Relaxed structures: P42/nmc ZrO2(001) on P63/mmc LaSeF(10-10)

5 cells of ZrO2(001) on 2 of LaSeF(10-10), with [2-10] along [0001]; the film is strained by +4.6% and +1.9% in the plane and −1.0% along its normal. The learned potential PET-MAD placed the film on the substrate, for up to three pairs of terminations. DFT then relaxed up to 6 Å on each side of the interface, with the rest of the substrate held and the rest of the film rigid, and the same atoms of each slab alone.

The interface (20 F, 20 La, 70 O, 20 Se and 35 Zr atoms), relaxed in r2SCAN+rVV10:
165
Lattice="0 8.193 0 -8.4107 0 0 0 0 51.2" pbc="T T F"
F -4.205 2.047 6.678
F 0 2.047 6.678
La -6.308 2.048 7.89
La -2.103 2.048 7.89
Se -4.205 4.127 9.046
Se 0 4.127 9.046
Se -4.205 8.161 9.046
Se 0 8.161 9.046
F -6.307 2.046 10.249
F -2.101 2.046 10.249
La -6.309 6.142 10.24
La -2.103 6.142 10.24
La -8.409 2.049 11.457
La -4.204 2.049 11.457
F -8.41 6.142 11.482
F -4.204 6.142 11.482
Se -6.311 4.101 12.681
Se -2.106 4.101 12.681
Se -6.312 8.185 12.68
Se -2.106 8.185 12.68
F -4.205 2.048 13.895
F 0 2.048 13.895
La -4.205 6.145 13.895
La 0 6.145 13.895
La -6.308 2.048 15.109
La -2.103 2.048 15.109
F -6.308 6.145 15.109
F -2.103 6.145 15.109
Se -4.205 0 16.323
Se 0 0 16.323
Se -4.205 4.096 16.323
Se 0 4.096 16.323
F -6.308 2.048 17.537
F -2.103 2.048 17.537
La -6.308 6.145 17.537
La -2.103 6.145 17.537
La -4.205 2.048 18.751
La 0 2.048 18.751
F -4.205 6.145 18.751
F 0 6.145 18.751
Se -6.299 0.017 19.968
Se -2.115 0.018 19.962
Se -6.301 4.073 19.971
Se -2.114 4.074 19.966
F -8.407 2.031 21.189
F -4.215 2.04 21.239
La -8.407 6.14 21.158
La -4.215 6.143 21.177
F -6.303 6.147 22.328
F -2.114 6.157 22.314
La -6.314 2.027 22.431
La -2.103 2.039 22.418
Se -0.04 4.054 23.574
Se -0.004 8.185 23.599
Se -4.178 4.101 23.717
Se -4.201 0.004 23.756
La -6.39 6.038 24.736
La -2.069 6.174 24.679
F -0.164 6.087 26.267
F -6.453 4.261 26.387
O -3.275 6.539 26.764
O -6.132 7.046 26.788
O -1.875 3.614 26.939
O -0.285 0.564 26.997
O -5.176 1.6 27.069
Zr -4.555 8.009 27.72
Zr -1.206 2.002 27.995
Zr -5.948 3.121 27.974
Zr -2.646 5.069 28.028
Zr -7.87 7.242 27.956
O -2.827 0.931 28.662
O -4.342 4.157 28.676
O -7.816 2.735 28.778
O -1.071 6.103 28.85
O -6.19 7.924 29.096
O -6.997 5.336 29.428
O -3.789 6.766 29.458
O -0.363 0.355 29.602
O -1.921 3.576 29.601
O -5.449 2.145 29.766
Zr -0.222 4.61 30.413
Zr -2.085 7.79 30.418
Zr -7.09 1.266 30.536
Zr -3.701 2.943 30.492
Zr -5.497 6.261 30.519
O -3.154 1.128 31.359
O -8.206 2.806 31.427
O -4.804 4.463 31.382
O -1.451 6.008 31.403
O -6.629 7.664 31.544
O -0.993 0.174 32.227
O -7.58 5.148 32.195
O -4.28 6.8 32.221
O -5.994 1.835 32.28
O -2.656 3.461 32.265
Zr -5.448 0.057 33.198
Zr -2.083 1.695 33.198
Zr -7.13 3.334 33.198
Zr -3.765 4.972 33.198
Zr -0.401 6.611 33.198
O -3.764 0.874 34.191
O -0.4 2.513 34.191
O -5.446 4.151 34.191
O -2.082 5.79 34.191
O -7.128 7.428 34.191
O -1.24 0.054 34.767
O -6.286 1.693 34.767
O -2.922 3.332 34.767
O -7.968 4.97 34.767
O -4.604 6.609 34.767
Zr -7.97 0.874 35.76
Zr -4.606 2.512 35.76
Zr -1.241 4.151 35.76
Zr -6.288 5.79 35.76
Zr -2.924 7.428 35.76
O -3.764 0.874 36.769
O -0.4 2.513 36.769
O -5.446 4.151 36.769
O -2.082 5.79 36.769
O -7.128 7.429 36.769
O -1.243 0.054 37.338
O -6.289 1.693 37.338
O -2.925 3.331 37.338
O -7.971 4.97 37.338
O -4.607 6.608 37.338
Zr -5.448 0.057 38.347
Zr -2.083 1.695 38.347
Zr -7.13 3.334 38.347
Zr -3.765 4.972 38.347
Zr -0.401 6.611 38.347
O -3.731 0.808 39.291
O -0.366 2.447 39.291
O -5.413 4.085 39.291
O -2.049 5.724 39.291
O -7.095 7.363 39.291
O -6.185 1.572 39.998
O -2.821 3.211 39.998
O -7.867 4.849 39.998
O -4.503 6.488 39.998
O -1.139 8.127 39.998
Zr -7.871 0.692 40.909
Zr -4.506 2.331 40.909
Zr -1.142 3.969 40.909
Zr -6.188 5.608 40.909
Zr -2.824 7.247 40.909
O -3.332 0.871 41.792
O -8.379 2.51 41.792
O -5.014 4.149 41.792
O -1.65 5.787 41.792
O -6.697 7.426 41.792
O -0.338 0.249 42.856
O -5.384 1.887 42.856
O -2.02 3.526 42.856
O -7.066 5.165 42.856
O -3.702 6.803 42.856
Zr -4.245 0.398 43.683
Zr -0.88 2.037 43.683
Zr -5.927 3.675 43.683
Zr -2.562 5.314 43.683
Zr -7.609 6.952 43.683
O -2.637 1.17 44.518
O -7.683 2.809 44.518
O -4.319 4.447 44.518
O -0.955 6.086 44.518
O -6.001 7.725 44.518

The strained slab of P42/nmc ZrO2(001) alone (70 O and 35 Zr atoms), relaxed in r2SCAN+rVV10:
105
Lattice="0 8.193 0 -8.4107 0 0 0 0 30.72" pbc="T T F"
O -4.99 1.33 6.563
O -1.626 2.968 6.563
O -6.672 4.607 6.563
O -3.308 6.246 6.563
O -8.354 7.885 6.563
Zr -0.759 1.262 7.422
Zr -5.806 2.901 7.422
Zr -2.441 4.54 7.422
Zr -7.488 6.178 7.422
Zr -4.123 7.817 7.422
O -2.56 0.673 8.229
O -7.606 2.312 8.229
O -4.242 3.95 8.228
O -0.877 5.588 8.228
O -5.924 7.227 8.228
O -0.271 0.235 9.283
O -5.317 1.873 9.283
O -1.953 3.512 9.282
O -6.999 5.15 9.282
O -3.635 6.789 9.283
Zr -7.081 1.294 10.121
Zr -3.717 2.932 10.121
Zr -0.353 4.571 10.121
Zr -5.399 6.209 10.121
Zr -2.035 7.848 10.121
O -3.13 1.137 11.017
O -8.176 2.776 11.018
O -4.812 4.415 11.017
O -1.447 6.053 11.017
O -6.494 7.692 11.017
O -0.938 0.198 11.913
O -5.985 1.836 11.913
O -2.621 3.475 11.913
O -7.667 5.113 11.913
O -4.303 6.752 11.913
Zr -5.463 0.043 12.851
Zr -2.099 1.681 12.851
Zr -7.145 3.32 12.851
Zr -3.781 4.958 12.851
Zr -0.416 6.597 12.851
O -3.779 0.86 13.844
O -0.415 2.498 13.844
O -5.462 4.137 13.844
O -2.097 5.776 13.844
O -7.144 7.414 13.844
O -1.255 0.04 14.42
O -6.301 1.679 14.42
O -2.937 3.317 14.42
O -7.984 4.956 14.42
O -4.619 6.595 14.42
Zr -7.985 0.86 15.413
Zr -4.621 2.498 15.413
Zr -1.257 4.137 15.413
Zr -6.303 5.776 15.413
Zr -2.939 7.414 15.413
O -3.78 0.86 16.423
O -0.415 2.499 16.423
O -5.462 4.137 16.423
O -2.098 5.776 16.423
O -7.144 7.415 16.423
O -1.258 0.04 16.991
O -6.304 1.679 16.991
O -2.94 3.317 16.991
O -7.987 4.956 16.991
O -4.622 6.594 16.991
Zr -5.463 0.043 18
Zr -2.099 1.681 18
Zr -7.145 3.32 18
Zr -3.781 4.958 18
Zr -0.416 6.597 18
O -3.746 0.794 18.944
O -0.382 2.433 18.944
O -5.428 4.071 18.944
O -2.064 5.71 18.944
O -7.11 7.349 18.944
O -6.201 1.558 19.651
O -2.836 3.197 19.651
O -7.883 4.835 19.651
O -4.519 6.474 19.651
O -1.154 8.113 19.651
Zr -7.886 0.678 20.562
Zr -4.522 2.317 20.562
Zr -1.157 3.955 20.562
Zr -6.204 5.594 20.562
Zr -2.839 7.232 20.562
O -3.348 0.857 21.445
O -8.394 2.496 21.445
O -5.03 4.135 21.445
O -1.666 5.773 21.445
O -6.712 7.412 21.445
O -0.353 0.235 22.509
O -5.4 1.873 22.509
O -2.035 3.512 22.509
O -7.082 5.151 22.509
O -3.717 6.789 22.509
Zr -4.26 0.384 23.337
Zr -0.896 2.022 23.337
Zr -5.942 3.661 23.337
Zr -2.578 5.3 23.337
Zr -7.624 6.938 23.337
O -2.652 1.156 24.171
O -7.699 2.795 24.171
O -4.334 4.433 24.171
O -0.97 6.072 24.171
O -6.016 7.71 24.171
